Relaxed structures: F-43m HoAuSn(100) on Pnma SrZnO2(101)

4 cells of HoAuSn(100) on 2 of SrZnO2(101), with [010] along [010]; the film is strained by +0.4% and −4.2% in the plane and +2.2% along its normal. The learned potential PET-MAD placed the film on the substrate, for up to three pairs of terminations. DFT then relaxed up to 6 Å on each side of the interface, with the rest of the substrate held and the rest of the film rigid, and the same atoms of each slab alone.

The interface (28 Au, 28 Ho, 64 O, 28 Sn, 32 Sr and 32 Zn atoms), relaxed in r2SCAN+rVV10:
212
Lattice="6.6658 0 0 0 12.7135 0 0 0 57.6" pbc="T T F"
Zn 2.499 7.335 6.774
Zn 5.832 7.335 6.774
O 0.833 8.261 7.156
O 4.165 8.261 7.156
Sr 2.501 0.733 7.31
Sr 5.834 0.733 7.31
O 2.498 5.578 7.336
O 5.83 5.578 7.336
O 0.834 2.609 7.652
O 4.167 2.609 7.652
Zn 2.501 3.741 7.746
Zn 5.833 3.741 7.746
O 0.833 11.755 7.676
O 4.166 11.755 7.676
Sr 2.499 9.907 8.304
Sr 5.832 9.907 8.304
Sr 0.833 6.048 9.12
Sr 4.165 6.048 9.12
Zn 0.834 12.215 9.634
Zn 4.167 12.215 9.634
O 2.5 0.562 9.83
O 5.833 0.562 9.83
O 2.498 4.25 9.806
O 5.83 4.25 9.806
O 2.5 7.744 10.158
O 5.833 7.744 10.158
O 0.832 10.414 10.293
O 4.165 10.414 10.293
Sr 0.833 2.432 10.394
Sr 4.165 2.432 10.394
Zn 0.834 8.497 10.881
Zn 4.167 8.497 10.881
Zn 2.5 4.743 11.678
Zn 5.833 4.743 11.678
Sr 2.5 10.814 12.205
Sr 5.833 10.814 12.205
O 2.5 2.812 12.286
O 5.833 2.812 12.286
O 0.833 5.503 12.427
O 4.166 5.503 12.427
O 0.833 8.905 12.802
O 4.166 8.905 12.802
O 0.833 12.672 12.842
O 4.166 12.672 12.842
Zn 2.5 1.01 13.021
Zn 5.833 1.01 13.021
Sr 2.5 7.107 13.56
Sr 5.833 7.107 13.56
Sr 0.833 3.444 14.185
Sr 4.166 3.444 14.185
Zn 0.833 9.541 14.724
Zn 4.166 9.541 14.724
O 2.5 1.647 14.943
O 5.833 1.647 14.943
O 2.5 10.593 14.903
O 5.833 10.593 14.903
O 2.5 5.049 15.319
O 5.833 5.049 15.319
O 0.833 7.739 15.459
O 4.166 7.739 15.459
Sr 0.833 12.451 15.541
Sr 4.166 12.451 15.541
Zn 0.833 5.808 16.067
Zn 4.166 5.808 16.067
Zn 2.5 2.105 16.833
Zn 5.833 2.105 16.833
O 2.5 0.174 17.442
O 5.833 0.174 17.442
Sr 2.5 8.176 17.36
Sr 5.833 8.176 17.36
O 0.833 2.865 17.582
O 4.166 2.865 17.582
O 0.833 6.267 17.958
O 4.166 6.267 17.958
O 0.833 10.034 17.998
O 4.166 10.034 17.998
Zn 2.5 11.086 18.176
Zn 5.833 11.086 18.176
Sr 2.5 4.469 18.716
Sr 5.833 4.469 18.716
Sr 0.833 0.806 19.34
Sr 4.166 0.806 19.34
Zn 0.833 6.903 19.88
Zn 4.166 6.903 19.88
O 2.5 7.955 20.058
O 5.833 7.955 20.058
O 2.5 11.722 20.098
O 5.833 11.722 20.098
O 2.5 2.411 20.474
O 5.833 2.411 20.474
O 0.833 5.101 20.614
O 4.166 5.101 20.614
Sr 0.833 9.813 20.696
Sr 4.166 9.813 20.696
Zn 0.813 3.169 21.23
Zn 4.183 3.167 21.209
Zn 2.506 12.153 22.019
Zn 5.815 12.173 21.984
Sr 5.837 5.586 22.439
Sr 2.498 5.53 22.477
O 2.505 10.255 22.62
O 5.824 10.257 22.597
O 0.795 0.219 22.737
O 4.186 0.237 22.748
O 0.784 3.628 23.137
O 4.206 3.622 23.091
O 0.855 7.39 23.081
O 4.14 7.357 23.071
Zn 2.517 8.441 23.308
Zn 5.808 8.438 23.298
Sr 2.474 1.838 23.729
Sr 5.805 1.775 23.992
Sr 0.855 10.796 24.478
Sr 4.158 10.829 24.656
Zn 4.317 4.309 24.935
Zn 0.702 4.3 25.019
O 5.831 5.5 24.994
O 2.514 8.989 25.248
O 5.804 8.98 25.179
O 2.441 12.568 25.296
O 2.542 5.083 25.45
O 3.947 2.512 25.674
O 1.008 2.482 25.814
Sr 4.164 7.319 25.806
Sr 0.798 7.372 25.768
O 5.636 12.664 26.29
Zn 1.002 0.581 26.5
Zn 3.769 0.709 26.524
Ho 2.562 3.394 27.085
Au 0.832 10.775 27.721
Au 6.643 4.743 27.779
Ho 5.596 12.605 28.573
Sn 1.989 6.224 28.843
Sn 2.345 0.187 28.861
Sn 5.214 2.866 28.942
Sn 5.574 9.215 28.873
Ho 2.536 9.161 29.09
Ho 5.069 6.172 29.51
Au 3.134 4.108 30.208
Au 0.508 1.579 30.525
Au 3.981 11.141 30.541
Au 0.563 7.846 30.715
Ho 5.367 3.256 32.167
Ho 2.31 6.183 32.233
Ho 2.21 12.665 32.223
Sn 5.557 0.027 32.251
Sn 2.223 9.481 32.306
Ho 5.537 9.523 32.268
Sn 2.028 3.045 32.404
Sn 5.57 6.349 32.456
Au 3.861 1.568 33.983
Au 0.528 4.746 33.983
Au 3.861 7.925 33.983
Au 0.528 11.103 33.983
Ho 2.194 3.157 35.679
Sn 5.527 3.157 35.679
Sn 2.194 6.336 35.679
Ho 5.527 6.336 35.679
Ho 2.194 9.514 35.679
Sn 5.527 9.514 35.679
Sn 2.194 12.692 35.679
Ho 5.527 12.692 35.679
Au 0.528 1.568 37.374
Au 3.861 4.746 37.374
Au 0.528 7.925 37.374
Au 3.861 11.103 37.374
Sn 2.194 3.157 39.07
Ho 5.527 3.157 39.07
Ho 2.194 6.336 39.07
Sn 5.527 6.336 39.07
Sn 2.194 9.514 39.07
Ho 5.527 9.514 39.07
Ho 2.194 12.692 39.07
Sn 5.527 12.692 39.07
Au 3.861 1.568 40.765
Au 0.528 4.746 40.765
Au 3.861 7.925 40.765
Au 0.528 11.103 40.765
Ho 2.194 3.157 42.461
Sn 5.527 3.157 42.461
Sn 2.194 6.336 42.461
Ho 5.527 6.336 42.461
Ho 2.194 9.514 42.461
Sn 5.527 9.514 42.461
Sn 2.194 12.692 42.461
Ho 5.527 12.692 42.461
Au 0.528 1.568 44.156
Au 3.861 4.746 44.156
Au 0.528 7.925 44.156
Au 3.861 11.103 44.156
Sn 2.199 3.168 45.858
Ho 5.536 3.16 45.869
Ho 2.186 6.335 45.868
Sn 5.52 6.327 45.859
Sn 2.199 9.525 45.858
Ho 5.536 9.517 45.869
Ho 2.186 12.692 45.868
Sn 5.52 12.684 45.859
Au 3.859 1.57 47.555
Au 0.526 4.749 47.598
Au 3.859 7.926 47.555
Au 0.526 11.106 47.598
Ho 2.323 3.259 49.273
Ho 5.398 6.243 49.276
Ho 2.323 9.616 49.273
Ho 5.398 12.599 49.276
Sn 5.465 3.191 49.356
Sn 2.249 6.308 49.357
Sn 5.465 9.548 49.356
Sn 2.249 12.665 49.357
Au 0.524 1.575 50.722
Au 0.524 7.931 50.722

The strained slab of F-43m HoAuSn(100) alone (28 Au, 28 Ho and 28 Sn atoms), relaxed in r2SCAN+rVV10:
84
Lattice="6.6658 0 0 0 12.7135 0 0 0 38.4" pbc="T T F"
Au 0.513 4.735 7.774
Au 0.513 11.092 7.774
Sn 2.268 0.016 8.995
Sn 5.425 3.098 8.995
Sn 2.268 6.373 8.995
Sn 5.425 9.455 8.995
Ho 5.37 0.077 9.09
Ho 2.323 3.038 9.09
Ho 5.37 6.433 9.09
Ho 2.323 9.394 9.09
Au 0.514 1.557 10.74
Au 0.514 7.914 10.74
Au 3.846 4.735 10.79
Au 3.846 11.092 10.789
Sn 2.184 3.138 12.441
Ho 5.526 3.145 12.43
Ho 2.167 6.325 12.43
Sn 5.509 6.333 12.441
Sn 2.184 9.494 12.441
Ho 5.526 9.502 12.43
Ho 2.167 12.682 12.43
Sn 5.509 12.69 12.441
Au 3.846 1.557 14.116
Au 0.513 4.735 14.116
Au 3.846 7.913 14.116
Au 0.513 11.092 14.116
Ho 2.18 3.146 15.812
Sn 5.513 3.146 15.812
Sn 2.18 6.324 15.812
Ho 5.513 6.324 15.812
Ho 2.18 9.503 15.812
Sn 5.513 9.503 15.812
Sn 2.18 12.681 15.812
Ho 5.513 12.681 15.812
Au 0.513 1.557 17.507
Au 3.846 4.735 17.507
Au 0.513 7.913 17.507
Au 3.846 11.092 17.507
Sn 2.18 3.146 19.203
Ho 5.513 3.146 19.203
Ho 2.18 6.324 19.203
Sn 5.513 6.324 19.203
Sn 2.18 9.503 19.203
Ho 5.513 9.503 19.203
Ho 2.18 12.681 19.203
Sn 5.513 12.681 19.203
Au 3.846 1.557 20.898
Au 0.513 4.735 20.898
Au 3.846 7.913 20.898
Au 0.513 11.092 20.898
Ho 2.18 3.146 22.594
Sn 5.513 3.146 22.594
Sn 2.18 6.324 22.594
Ho 5.513 6.324 22.594
Ho 2.18 9.503 22.594
Sn 5.513 9.503 22.594
Sn 2.18 12.681 22.594
Ho 5.513 12.681 22.594
Au 0.513 1.557 24.289
Au 3.846 4.735 24.289
Au 0.513 7.913 24.289
Au 3.846 11.092 24.289
Ho 5.521 3.148 26.002
Sn 2.185 3.157 25.991
Ho 2.171 6.324 26.001
Sn 5.506 6.316 25.992
Sn 2.185 9.514 25.991
Ho 5.521 9.505 26.002
Ho 2.171 12.681 26.001
Sn 5.506 12.672 25.992
Au 3.844 1.558 27.688
Au 0.512 4.738 27.731
Au 3.844 7.915 27.688
Au 0.512 11.095 27.731
Ho 2.309 3.248 29.406
Ho 5.384 6.231 29.409
Ho 2.309 9.604 29.406
Ho 5.384 12.588 29.409
Sn 5.451 3.18 29.489
Sn 2.235 6.297 29.49
Sn 5.451 9.537 29.489
Sn 2.235 12.653 29.49
Au 0.51 1.563 30.855
Au 0.51 7.92 30.855

The interface (28 Au, 28 Ho, 64 O, 28 Sn, 32 Sr and 32 Zn atoms), relaxed in r2SCAN+rVV10:
212
Lattice="6.6658 0 0 0 12.7135 0 0 0 57.6" pbc="T T F"
Sr 0.834 8.679 6.928
Sr 4.166 8.679 6.928
Zn 0.835 2.182 7.077
Zn 4.168 2.182 7.077
O 2.501 3.225 7.101
O 5.834 3.225 7.101
O 2.498 6.949 7.136
O 5.832 6.949 7.136
Sr 0.833 5.063 7.677
Sr 4.166 5.063 7.677
O 2.498 10.3 7.661
O 5.831 10.3 7.661
O 0.831 0.495 7.783
O 4.163 0.495 7.783
Zn 0.832 11.342 8.077
Zn 4.165 11.342 8.077
Zn 2.499 7.295 9.079
Zn 5.832 7.295 9.079
Sr 2.498 0.746 9.57
Sr 5.831 0.746 9.57
O 2.497 5.438 9.624
O 5.83 5.438 9.624
O 0.833 8.13 9.662
O 4.166 8.13 9.662
O 0.832 11.559 10.114
O 4.165 11.559 10.114
O 0.834 2.646 10.199
O 4.167 2.646 10.199
Zn 2.501 3.643 10.335
Zn 5.834 3.643 10.335
Sr 2.499 9.82 10.785
Sr 5.832 9.82 10.785
Sr 0.833 6.057 11.54
Sr 4.166 6.057 11.54
Zn 0.833 12.179 12.038
Zn 4.166 12.179 12.038
O 2.5 0.517 12.216
O 5.833 0.517 12.216
O 2.5 4.284 12.256
O 5.833 4.284 12.256
O 2.5 7.686 12.632
O 5.833 7.686 12.632
O 0.833 10.377 12.772
O 4.166 10.377 12.772
Sr 0.833 2.375 12.854
Sr 4.166 2.375 12.854
Zn 0.833 8.446 13.38
Zn 4.166 8.446 13.38
Zn 2.5 4.743 14.147
Zn 5.833 4.743 14.147
Sr 2.5 10.814 14.673
Sr 5.833 10.814 14.673
O 2.5 2.812 14.755
O 5.833 2.812 14.755
O 0.833 5.503 14.895
O 4.166 5.503 14.895
O 0.833 8.905 15.271
O 4.166 8.905 15.271
O 0.833 12.672 15.311
O 4.166 12.672 15.311
Zn 2.5 1.01 15.489
Zn 5.833 1.01 15.489
Sr 2.5 7.107 16.029
Sr 5.833 7.107 16.029
Sr 0.833 3.444 16.653
Sr 4.166 3.444 16.653
Zn 0.833 9.541 17.193
Zn 4.166 9.541 17.193
O 2.5 1.647 17.411
O 5.833 1.647 17.411
O 2.5 10.593 17.371
O 5.833 10.593 17.371
O 2.5 5.049 17.787
O 5.833 5.049 17.787
O 0.833 7.739 17.927
O 4.166 7.739 17.927
Sr 0.833 12.451 18.009
Sr 4.166 12.451 18.009
Zn 0.833 5.808 18.536
Zn 4.166 5.808 18.536
Zn 2.5 2.105 19.302
Zn 5.833 2.105 19.302
Sr 2.5 8.176 19.829
Sr 5.833 8.176 19.829
O 2.5 0.174 19.91
O 5.833 0.174 19.91
O 0.833 2.865 20.051
O 4.166 2.865 20.051
O 0.833 6.267 20.426
O 4.166 6.267 20.426
O 0.833 10.034 20.466
O 4.166 10.034 20.466
Zn 2.5 11.086 20.645
Zn 5.833 11.086 20.645
Sr 2.506 4.479 21.109
Sr 5.831 4.476 21.121
Sr 0.836 0.752 21.83
Sr 4.186 0.707 21.965
Zn 0.814 6.944 22.273
Zn 4.19 6.919 22.315
O 5.838 7.955 22.457
O 2.496 7.892 22.557
O 2.478 11.666 22.602
O 5.878 11.657 22.622
O 5.845 2.439 22.948
O 2.513 2.447 22.953
O 4.194 5.127 23.047
O 0.801 5.188 23.039
Sr 4.194 9.72 23.244
Sr 0.842 9.803 23.155
Zn 0.842 3.297 23.533
Zn 4.181 3.259 23.596
Zn 2.538 12.027 24.545
Zn 5.843 11.901 24.676
O 4.207 0.339 24.793
Sr 2.51 5.65 24.791
Sr 5.812 5.551 25.021
O 5.889 10.013 25.024
O 2.51 10.105 25.06
O 0.861 0.179 25.266
O 0.853 3.692 25.408
O 4.17 7.504 25.426
O 4.204 3.681 25.563
Sr 5.874 1.916 25.728
Sr 2.516 1.964 25.802
Zn 2.568 8.466 26.02
Zn 5.762 8.523 26.149
O 0.882 7.228 26.22
Au 2.495 11.183 27.192
Au 2.634 4.844 27.725
Ho 0.751 6.803 28.357
Sn 4.252 0.205 28.614
Sn 4.332 6.664 28.684
Ho 0.848 0.177 28.793
Sn 0.832 3.225 28.799
Sn 0.765 9.734 28.752
Ho 4.267 9.72 28.788
Ho 4.464 3.231 28.89
Au 5.975 5.048 30.432
Au 2.53 8.123 30.402
Au 2.591 1.731 30.475
Au 5.87 11.337 30.503
Ho 0.911 3.378 32.121
Sn 4.255 3.378 32.139
Sn 0.924 6.559 32.109
Ho 4.234 6.553 32.1
Ho 0.904 9.715 32.122
Sn 4.217 9.709 32.136
Sn 0.901 0.192 32.153
Ho 4.23 0.187 32.155
Au 5.904 1.777 33.81
Au 2.571 4.955 33.81
Au 5.904 8.133 33.81
Au 2.571 11.312 33.81
Ho 0.905 0.187 35.506
Sn 4.238 0.187 35.506
Sn 0.905 3.366 35.506
Ho 4.238 3.366 35.506
Ho 0.905 6.544 35.506
Sn 4.238 6.544 35.506
Sn 0.905 9.723 35.506
Ho 4.238 9.723 35.506
Au 2.571 1.777 37.201
Au 5.904 4.955 37.201
Au 2.571 8.133 37.201
Au 5.904 11.312 37.201
Sn 0.905 0.187 38.897
Ho 4.238 0.187 38.897
Ho 0.905 3.366 38.897
Sn 4.238 3.366 38.897
Sn 0.905 6.544 38.897
Ho 4.238 6.544 38.897
Ho 0.905 9.723 38.897
Sn 4.238 9.723 38.897
Au 5.904 1.777 40.592
Au 2.571 4.955 40.592
Au 5.904 8.133 40.592
Au 2.571 11.312 40.592
Ho 0.905 0.187 42.288
Sn 4.238 0.187 42.288
Sn 0.905 3.366 42.288
Ho 4.238 3.366 42.288
Ho 0.905 6.544 42.288
Sn 4.238 6.544 42.288
Sn 0.905 9.723 42.288
Ho 4.238 9.723 42.288
Au 2.571 1.777 43.983
Au 5.904 4.955 43.983
Au 2.571 8.133 43.983
Au 5.904 11.312 43.983
Sn 0.898 0.179 45.687
Ho 4.229 0.187 45.695
Ho 0.914 3.368 45.696
Sn 4.242 3.377 45.685
Sn 0.898 6.536 45.687
Ho 4.229 6.544 45.695
Ho 0.914 9.725 45.696
Sn 4.242 9.733 45.685
Au 5.902 1.778 47.382
Au 2.57 4.958 47.425
Au 5.902 8.135 47.382
Au 2.57 11.315 47.425
Ho 0.776 0.094 49.103
Ho 4.367 3.468 49.1
Ho 0.776 6.451 49.103
Ho 4.367 9.824 49.1
Sn 4.293 0.16 49.184
Sn 0.843 3.4 49.183
Sn 4.293 6.517 49.184
Sn 0.843 9.757 49.183
Au 2.568 1.783 50.549
Au 2.568 8.14 50.549
